Relaxed structures: R-3m Y2C(10-14) on I4/mcm Ta2Si(112)

5 cells of Y2C(10-14) on 3 of Ta2Si(112), with [4-40-1] along [1-31]; the film is strained by +1.5% and −3.0% in the plane and +1.0% along its normal. The learned potential PET-MAD placed the film on the substrate, for up to three pairs of terminations. DFT then relaxed up to 6 Å on each side of the interface, with the rest of the substrate held and the rest of the film rigid, and the same atoms of each slab alone.

The interface (C25Si36Ta72Y50), relaxed in r2SCAN+rVV10:
183
Lattice="5.0281 8.7009 0 -10.0563 8.7009 0 0 0 38.4" pbc="T T F"
Ta -3.119 6.528 7.059
Ta 1.909 6.528 7.059
Ta -3.119 15.229 7.059
Si -1.759 4.323 7.194
Si -6.786 8.729 7.194
Si -1.758 8.729 7.194
Si 3.271 8.729 7.194
Si -6.787 13.024 7.194
Si -1.759 13.024 7.194
Ta 0.794 3.595 7.569
Ta -9.261 9.467 7.57
Ta -4.233 9.467 7.57
Ta 0.795 9.467 7.57
Ta -4.234 12.296 7.569
Ta 0.794 12.296 7.569
Ta -5.597 6.526 8.165
Ta -0.569 6.526 8.165
Ta -5.597 15.227 8.165
Ta -1.897 2.177 8.739
Ta -6.925 10.878 8.739
Ta -1.897 10.878 8.739
Si -0.648 4.337 9.587
Ta -3.124 5.105 9.568
Ta 1.904 5.105 9.568
Ta -8.153 7.948 9.56
Ta -3.125 7.948 9.56
Ta 1.903 7.948 9.56
Si -5.677 8.718 9.585
Si -0.649 8.718 9.585
Si 4.379 8.718 9.585
Si -5.676 13.038 9.587
Si -0.648 13.038 9.587
Ta -3.124 13.806 9.568
Ta 0.715 2.176 10.266
Ta -4.313 10.877 10.266
Ta 0.715 10.877 10.266
Ta -5.714 6.528 11.061
Ta -0.686 6.527 11.061
Ta -5.714 15.228 11.061
Ta -1.89 3.55 11.742
Si -4.41 4.347 11.733
Si 0.619 4.347 11.733
Si -9.436 8.707 11.73
Si -4.408 8.707 11.73
Si 0.62 8.707 11.73
Ta -6.917 9.499 11.744
Ta -1.889 9.499 11.744
Ta 3.139 9.499 11.744
Ta -6.918 12.251 11.742
Ta -1.89 12.251 11.742
Si -4.41 13.048 11.733
Ta -3.141 6.526 12.435
Ta 1.888 6.526 12.435
Ta -3.14 15.227 12.435
Ta 0.585 2.175 13.19
Ta -4.444 10.876 13.19
Ta 0.584 10.876 13.19
Si -3.15 4.338 13.927
Si 1.876 4.357 13.913
Ta -5.65 5.107 13.907
Ta -0.645 5.092 13.907
Ta -5.671 7.948 13.897
Ta -0.628 7.95 13.891
Ta 4.391 7.963 13.934
Si -8.192 8.698 13.939
Si -3.151 8.689 13.888
Si 1.894 8.685 13.897
Si -3.15 13.074 13.912
Ta -5.659 13.814 13.912
Ta -6.902 10.873 14.62
Ta -1.876 10.889 14.579
Ta -1.869 2.141 14.666
Ta -3.204 6.518 15.391
Ta 1.816 6.536 15.397
Ta -3.211 15.233 15.437
Si -1.888 8.717 16.041
Ta -4.419 9.465 16.023
Ta 0.634 9.476 15.996
Ta 0.591 3.563 16.065
Si -1.909 4.328 16.093
Si -6.921 8.632 16.132
Ta -4.438 12.32 16.079
Ta 0.594 12.306 16.118
Si -6.939 13.094 16.111
Si -1.874 13.082 16.058
Si 3.115 8.658 16.187
Ta -9.471 9.399 16.173
Ta -0.619 6.516 16.826
Ta -5.635 15.207 16.911
Ta -5.62 6.447 16.99
Ta -6.947 10.869 17.404
Ta -1.868 10.968 17.512
Ta -1.993 2.142 17.619
Ta -3.251 5.285 18.105
Si -0.651 8.714 18.13
Ta -3.22 13.88 18.1
Ta -3.15 8.127 18.201
Si -5.63 8.789 18.248
Si -0.775 4.357 18.27
Ta 1.806 4.918 18.315
Ta 1.719 7.755 18.293
Si -5.682 12.997 18.399
Si 4.364 8.662 18.548
Ta -8.078 8.112 18.646
Ta -4.213 10.891 18.628
Ta 0.706 2.28 18.773
Ta 0.54 10.792 18.834
Si -0.667 13.232 18.976
C 1.399 6.869 20.348
Y -6.386 14.904 20.403
Y -5.143 7.113 20.456
Y -6.479 10.651 20.467
C 1.408 2.919 20.699
C -7.42 8.217 20.708
Y -0.771 8.105 20.787
Y 2.411 9.33 20.779
Y -1.921 11.428 20.921
Y -3.714 3.98 21.034
Y -0.02 4.704 20.996
C 0.305 10.421 20.957
C -0.945 13.627 20.983
Y -3.144 14.664 21.12
Y -9.408 9.41 21.303
Y -7.98 11.931 23.238
Y 1.205 6.793 23.272
Y -6.98 8.392 23.288
C -0.936 8.017 23.392
Y 0.127 10.229 23.384
Y -0.939 13.66 23.404
C 0.091 4.609 23.486
C -2.068 11.451 23.493
C -3.056 14.924 23.549
Y -3.124 9.277 23.601
C -9.03 9.742 23.625
Y -1.099 2.41 23.703
Y -2.072 5.878 23.651
Y -4.189 12.698 23.694
Y -5.178 16.212 23.749
Y 0.006 4.526 26.005
Y -1 8.006 26.005
Y -9.044 9.746 26.005
Y -2.005 11.486 26.005
Y -3.011 14.967 26.005
C -1.125 2.351 26.122
C -2.13 5.831 26.122
C -3.136 9.312 26.122
C -4.141 12.792 26.122
C -5.147 16.273 26.122
Y -3.256 3.654 26.244
Y -4.262 7.135 26.244
Y 2.777 8.875 26.244
Y -5.268 10.615 26.244
Y -6.273 14.095 26.244
Y -1.135 2.372 28.621
Y -2.141 5.853 28.621
Y -3.147 9.333 28.621
Y -4.152 12.813 28.621
Y -5.158 16.294 28.621
C -3.269 3.662 28.726
C -4.275 7.142 28.726
C 2.764 8.882 28.726
C -5.28 10.622 28.726
C -6.286 14.103 28.726
Y -5.399 4.948 28.766
Y 1.64 6.688 28.766
Y -6.405 8.428 28.766
Y 0.635 10.168 28.766
Y -7.41 11.909 28.766
Y -3.359 3.652 31.165
C -5.512 4.942 31.16
C 1.527 6.682 31.16
Y -4.365 7.133 31.165
C -6.518 8.422 31.16
Y 2.675 8.873 31.165
C 0.522 10.163 31.16
Y -5.37 10.613 31.165
C -7.524 11.903 31.16
Y -6.376 14.094 31.165
Y 0.547 4.53 31.43
Y -0.459 8.011 31.43
Y -8.504 9.751 31.43
Y -1.464 11.491 31.43
Y -2.47 14.972 31.43

The interface (C25Si36Ta72Y50), relaxed in r2SCAN+rVV10:
183
Lattice="5.0281 8.7009 0 -10.0563 8.7009 0 0 0 38.4" pbc="T T F"
Si -1.731 4.392 7.024
Si -6.754 8.662 7.022
Si -1.726 8.662 7.022
Si 3.303 8.662 7.022
Si -6.759 13.092 7.024
Si -1.731 13.092 7.024
Ta 0.773 3.519 7.29
Ta -9.279 9.541 7.292
Ta -4.251 9.54 7.292
Ta 0.777 9.54 7.292
Ta -4.255 12.22 7.29
Ta 0.773 12.22 7.29
Ta -5.507 6.526 7.916
Ta -0.479 6.526 7.916
Ta -5.507 15.227 7.916
Ta -1.872 2.176 8.458
Ta -6.9 10.877 8.458
Ta -1.872 10.877 8.458
Ta -3.144 5.106 9.246
Ta 1.884 5.106 9.246
Ta -8.171 7.946 9.241
Ta -3.143 7.946 9.241
Ta 1.885 7.946 9.241
Ta -3.144 13.807 9.246
Si -0.645 4.323 9.283
Si -5.672 8.732 9.283
Si -0.644 8.732 9.283
Si 4.384 8.732 9.283
Si -5.673 13.024 9.283
Si -0.645 13.024 9.283
Ta 0.73 2.176 10.001
Ta -4.298 10.877 10.001
Ta 0.73 10.877 10.001
Ta -5.72 6.528 10.717
Ta -0.692 6.528 10.717
Ta -5.72 15.229 10.717
Ta -1.89 3.562 11.426
Si -4.408 4.359 11.428
Si 0.62 4.359 11.428
Si -9.434 8.694 11.427
Si -4.406 8.694 11.427
Si 0.622 8.694 11.427
Ta -6.917 9.488 11.428
Ta -1.889 9.488 11.428
Ta 3.139 9.488 11.428
Ta -6.918 12.262 11.426
Ta -1.89 12.262 11.426
Si -4.408 13.06 11.428
Ta -3.141 6.526 12.124
Ta 1.888 6.526 12.124
Ta -3.14 15.227 12.124
Ta 0.585 2.175 12.879
Ta -4.444 10.876 12.879
Ta 0.584 10.876 12.879
Si -3.16 4.351 13.592
Si 1.868 4.35 13.592
Ta -5.674 5.104 13.592
Ta -0.646 5.103 13.592
Ta -5.674 7.948 13.592
Ta -0.646 7.948 13.592
Ta 4.382 7.948 13.592
Si -8.188 8.701 13.592
Si -3.16 8.701 13.592
Si 1.868 8.701 13.592
Si -3.16 13.051 13.592
Ta -5.674 13.804 13.592
Ta -1.871 2.172 14.309
Ta -6.894 10.887 14.328
Ta -1.866 10.86 14.342
Ta -3.196 6.518 15.072
Ta 1.812 6.522 15.062
Ta -3.169 15.238 15.064
Ta -4.446 12.305 15.745
Ta 0.592 3.591 15.761
Si -1.91 4.348 15.77
Si -6.912 8.733 15.807
Si 3.095 8.687 15.779
Ta 0.526 9.41 15.793
Ta -9.445 9.457 15.75
Ta -4.425 9.474 15.786
Ta 0.585 12.284 15.762
Si -6.961 13.055 15.783
Si -1.877 13.079 15.8
Si -1.958 8.641 15.865
Ta -5.645 15.226 16.39
Ta -0.604 6.493 16.511
Ta -5.594 6.577 16.518
Ta -1.976 2.161 17.198
Ta -1.944 10.866 17.204
Ta -7.054 10.909 17.309
Ta -3.234 5.121 17.851
Ta 1.797 5.166 17.918
Ta -8.165 7.966 17.917
Si 4.351 8.711 17.931
Si -5.766 13.082 17.927
Ta -3.207 13.829 17.882
Si -0.652 4.232 18.003
Ta 1.785 8.002 17.978
Si -0.715 8.676 18.122
Si -5.693 8.938 18.149
Si -0.683 12.949 18.199
Ta -3.268 8.152 18.401
Ta 0.728 10.762 18.407
Ta -4.24 11.148 18.62
Ta 0.507 2.118 18.761
Ta -5.845 6.609 19.142
Ta -5.375 15.274 19.208
Ta -1.206 6.294 19.258
Y -2.26 3.3 20.405
Y -1.69 10.669 20.505
Y 3.328 8.734 20.731
Y -5.996 12.724 20.723
C -0.12 1.933 20.761
C -2.51 8.33 20.769
C -3.886 11.627 20.781
Y -8.423 8.922 21.048
Y -4.821 9.338 20.958
Y -2.89 14.111 21.045
Y 0.77 4.211 21.118
C -1.299 5.389 21.146
C -4.89 15.568 21.14
Y -3.634 6.281 21.157
Y -0.119 7.742 21.29
Y -0.482 1.77 23.321
Y -3.633 11.918 23.343
Y -2.473 8.627 23.393
Y -1.441 5.193 23.508
C -1.464 10.798 23.537
C -2.596 14.192 23.537
Y -4.704 15.565 23.503
C 0.635 3.904 23.604
C -0.352 7.421 23.643
C -8.519 9.022 23.563
Y -0.438 12.967 23.64
Y -6.436 7.68 23.685
Y -7.357 11.219 23.735
Y 1.776 6.095 23.789
Y 0.748 9.646 23.753
Y 0.567 3.849 26.056
Y -0.438 7.33 26.056
Y -8.483 9.07 26.056
Y -1.444 10.81 26.056
Y -2.449 14.29 26.056
C 1.698 6.024 26.174
C -6.347 7.764 26.174
C 0.693 9.504 26.174
C -7.353 11.244 26.174
C -0.313 12.985 26.174
Y -3.209 2.981 26.296
Y -4.215 6.461 26.296
Y 2.824 8.201 26.296
Y -5.221 9.941 26.296
Y -6.226 13.422 26.296
Y 1.709 6.003 28.672
Y -6.336 7.743 28.672
Y 0.703 9.483 28.672
Y -7.342 11.223 28.672
Y -0.302 12.963 28.672
Y -1.067 1.687 28.818
C -3.196 2.973 28.777
Y -2.072 5.167 28.818
C -4.202 6.454 28.777
C 2.837 8.194 28.777
Y -3.078 8.648 28.818
C -5.208 9.934 28.777
Y -4.084 12.128 28.818
C -6.213 13.414 28.777
Y -5.089 15.608 28.818
C -0.954 1.693 31.211
Y -3.107 2.982 31.216
C -1.959 5.173 31.211
Y -4.112 6.463 31.216
Y 2.927 8.203 31.216
C -2.965 8.653 31.211
Y -5.118 9.943 31.216
C -3.97 12.134 31.211
Y -6.124 13.424 31.216
C -4.976 15.614 31.211
Y 0.027 3.844 31.481
Y -0.979 7.325 31.481
Y -9.024 9.065 31.481
Y -1.985 10.805 31.481
Y -2.99 14.286 31.481

The interface (C25Si36Ta72Y50), relaxed in r2SCAN+rVV10:
183
Lattice="5.0281 8.7009 0 -10.0563 8.7009 0 0 0 38.4" pbc="T T F"
Ta -1.964 2.181 6.887
Ta -6.992 10.882 6.887
Ta -1.964 10.882 6.887
Ta -3.292 6.527 7.73
Ta 1.736 6.527 7.73
Ta -3.292 15.228 7.73
Si -1.799 4.441 7.916
Si -6.828 8.615 7.906
Si -1.8 8.615 7.906
Si 3.228 8.615 7.906
Si -6.827 13.142 7.916
Si -1.799 13.142 7.916
Ta 0.725 3.577 8.107
Ta -9.335 9.48 8.117
Ta -4.307 9.48 8.117
Ta 0.721 9.48 8.117
Ta -4.303 12.278 8.107
Ta 0.725 12.278 8.107
Ta -5.636 6.53 8.908
Ta -0.607 6.53 8.908
Ta -5.636 15.231 8.908
Ta -1.942 2.178 9.531
Ta -6.97 10.879 9.531
Ta -1.942 10.879 9.531
Si -0.631 4.324 10.249
Si -5.659 13.025 10.249
Si -0.631 13.025 10.249
Ta -3.119 5.104 10.26
Ta 1.909 5.104 10.26
Ta -8.148 7.946 10.255
Ta -3.12 7.946 10.255
Ta 1.908 7.946 10.255
Si -5.662 8.73 10.252
Si -0.634 8.73 10.252
Si 4.394 8.73 10.252
Ta -3.119 13.804 10.26
Ta 0.688 2.175 10.936
Ta -4.34 10.876 10.936
Ta 0.688 10.876 10.936
Ta -5.729 6.526 11.762
Ta -0.7 6.526 11.762
Ta -5.729 15.227 11.762
Ta -1.91 3.597 12.424
Si -4.424 4.351 12.424
Si 0.604 4.351 12.424
Si -9.452 8.701 12.424
Si -4.424 8.701 12.424
Si 0.604 8.701 12.424
Ta -6.938 9.454 12.424
Ta -1.91 9.454 12.424
Ta 3.118 9.454 12.424
Ta -6.938 12.298 12.424
Ta -1.91 12.298 12.424
Si -4.424 13.051 12.424
Ta -3.141 6.526 13.137
Ta 1.888 6.526 13.137
Ta -3.14 15.227 13.137
Ta 0.585 2.175 13.893
Ta -4.444 10.876 13.893
Ta 0.584 10.876 13.893
Si 1.908 4.333 14.61
Si -3.17 4.351 14.588
Ta -5.698 5.112 14.632
Ta -0.624 5.102 14.59
Ta -0.67 7.943 14.613
Ta 4.372 7.923 14.569
Si -8.153 8.693 14.595
Si -3.179 8.73 14.631
Si 1.834 8.689 14.609
Si -3.165 13.047 14.648
Ta -5.652 13.807 14.63
Ta -5.687 7.967 14.683
Ta -1.893 2.164 15.23
Ta -1.868 10.916 15.35
Ta -6.856 10.856 15.378
Ta -3.187 6.508 16.038
Ta 1.802 6.509 16.059
Ta -3.261 15.24 16.075
Ta -9.489 9.592 16.544
Si -1.857 4.296 16.699
Si 3.106 8.691 16.705
Ta 0.715 3.599 16.77
Si -1.932 8.714 16.776
Ta 0.581 9.442 16.822
Ta 0.61 12.244 16.768
Si -6.828 13.167 16.847
Ta -4.505 9.42 16.859
Ta -4.359 12.363 16.9
Si -1.892 13.114 16.914
Si -6.994 8.635 17.102
Ta -5.459 6.505 17.512
Ta -0.659 6.528 17.486
Ta -5.696 15.468 17.708
Ta -1.812 2.087 18.069
Ta -1.925 10.818 18.287
Ta -7.045 11.022 18.322
Si -0.639 4.294 18.804
Ta -3.106 4.967 18.8
Ta -3.177 7.697 18.791
Ta 1.657 7.814 18.756
Ta -2.727 14.914 18.915
Ta 1.849 5.081 19.032
Ta -8.914 8.844 18.981
Si -0.596 12.861 19.047
Si -0.733 8.574 19.131
Si -5.506 13.323 19.147
Si -4.445 10.754 19.162
Si 3.715 8.972 19.936
Y -6.023 8.588 20.269
C -7.874 10.169 20.297
Y 1.014 10.664 20.298
C -1.189 11.643 20.482
C 0.262 8.384 20.832
Y 0.104 2.614 20.927
Y -0.904 6.164 20.902
C -7.238 6.343 20.946
Y -3.177 12.788 21.039
C 1.397 4.81 21.096
Y -4.906 5.719 21.097
Y -2.358 9.576 21.172
Y -4.509 15.861 21.194
Y -6.704 12.038 21.301
Y 2.207 7.042 21.481
Y -8.06 9.796 23.327
Y -1 11.727 23.345
Y -7.087 6.427 23.439
Y -0.031 8.35 23.391
C -0.056 2.506 23.492
Y 1.022 4.695 23.509
C -1.075 6.067 23.512
Y -2.208 3.851 23.648
C -2.105 9.522 23.584
C -3.125 12.923 23.579
C -4.157 16.425 23.581
Y -3.197 7.297 23.73
Y 3.808 9.095 23.704
Y -4.268 10.757 23.781
Y -5.279 14.2 23.837
Y -0.099 2.53 26.057
Y -1.105 6.01 26.057
Y -2.11 9.491 26.057
Y -3.116 12.971 26.057
Y -4.122 16.452 26.057
C -2.235 3.836 26.174
C -3.241 7.316 26.174
C 3.798 9.057 26.174
C -4.247 10.797 26.174
C -5.252 14.277 26.174
Y -4.367 5.139 26.296
Y 2.672 6.879 26.296
Y -5.373 8.619 26.296
Y 1.667 10.36 26.296
Y -6.378 12.1 26.296
Y -2.246 3.857 28.673
Y -3.252 7.338 28.673
Y 3.788 9.078 28.673
Y -4.257 10.818 28.673
Y -5.263 14.298 28.673
Y 1.535 4.693 28.818
C -4.38 5.146 28.777
Y -6.51 6.433 28.818
C 2.659 6.887 28.777
Y 0.53 8.173 28.818
C -5.386 8.627 28.777
Y -7.515 9.913 28.818
C 1.654 10.367 28.777
Y -0.476 11.653 28.818
C -6.391 12.107 28.777
C 1.422 4.687 31.212
Y -4.47 5.137 31.217
C -6.623 6.427 31.212
Y 2.57 6.877 31.217
C 0.416 8.167 31.212
Y -5.475 8.618 31.217
C -7.629 9.907 31.212
Y 1.564 10.358 31.217
C -0.589 11.647 31.212
Y -6.481 12.098 31.217
Y 0.442 2.535 31.482
Y -0.564 6.015 31.482
Y -8.609 7.756 31.482
Y -1.569 9.496 31.482
Y -2.575 12.976 31.482
